Relaxed surfaces of LaSnPd6 (Fm-3m)

Miller indices refer to the conventional cell with roughly a = 8.2 Å. A slab's termination, or an adsorbate's site, needn't be the most stable one. Unless it was free, the lattice is the bulk crystal's, which may come from another functional.

A (111) slab (2 La, 12 Pd and 2 Sn atoms), relaxed in RPBE with the first 8 atoms held:
16
Lattice="5.8953 0 0 -2.9476 5.1055 0 0 0 22.8602" pbc="T T F"
Pd 2.948 0.033 6.598
Pd 1.502 2.536 6.598
Pd 4.393 2.536 6.598
Sn 0 0 6.723
Pd 1.474 0.851 8.977
Pd 4.421 0.851 8.977
La 0 3.404 8.977
Pd 2.948 3.404 8.977
Pd 0.005 1.659 11.388
Sn 2.953 1.699 11.361
Pd -1.506 4.273 11.392
Pd 1.513 4.271 11.388
Pd 1.506 2.534 13.65
Pd 2.963 0.015 13.654
Pd 4.416 2.533 13.654
La -2.928 5.094 14.042
